Relaxed structures from a DFT study of gaseous TaCl3(NMe2); name: trichloro(dimethylamido)tantalum

They can include metastable forms and fragments. An ion may have rearranged or come apart. Learned potentials proposed many of the starting structures.

The neutral form of TaCl3(NMe2) (2 C, 3 Cl, 6 H, 1 N and 1 Ta atoms, doublet), relaxed in ωB97X-D3(BJ):
13
pbc="F F F"
Ta -1.617 0.622 -0.151
Cl -1.945 1.506 1.958
Cl -3.414 -0.762 -0.513
Cl -1.418 1.892 -2.072
C 0.58 -1.532 -0.073
N 0.134 -0.153 0.001
C 1.19 0.825 0.235
H 1.066 -1.837 0.871
H 1.305 -1.665 -0.895
H -0.278 -2.194 -0.253
H 1.695 0.642 1.199
H 1.935 0.809 -0.58
H 0.767 1.846 0.274

The cation of TaCl3(NMe2) (2 C, 3 Cl, 6 H, 1 N and 1 Ta atoms, charge +1, singlet), relaxed in ωB97X-D3(BJ):
13
pbc="F F F"
Ta -1.491 -0.051 0.818
Cl -0.982 -0.512 2.947
Cl -2.595 -1.774 -0.088
Cl -2.633 1.842 0.642
C 0.734 1.229 -0.901
N 0.119 0.15 -0.124
C 0.898 -1.099 -0.024
H 0.9 0.886 -1.933
H 1.699 1.502 -0.447
H 0.078 2.109 -0.912
H 0.361 -1.854 0.58
H 1.051 -1.525 -1.028
H 1.861 -0.902 0.47

The anion of TaCl3(NMe2) (2 C, 3 Cl, 6 H, 1 N and 1 Ta atoms, charge -1, singlet), relaxed in ωB97X-D3(BJ):
13
pbc="F F F"
Ta -1.628 0.506 -0.015
Cl -3.309 2.06 0.616
Cl -2.282 -1.067 1.668
Cl -1.471 1.391 -2.234
C 0.355 -1.144 -0.653
N 0.279 0.082 0.112
C 1.509 0.557 0.666
H 0.685 -2.008 -0.044
H 0.993 -1.047 -1.553
H -0.668 -1.406 -1.029
H 1.956 -0.179 1.368
H 2.263 0.768 -0.122
H 1.319 1.489 1.22
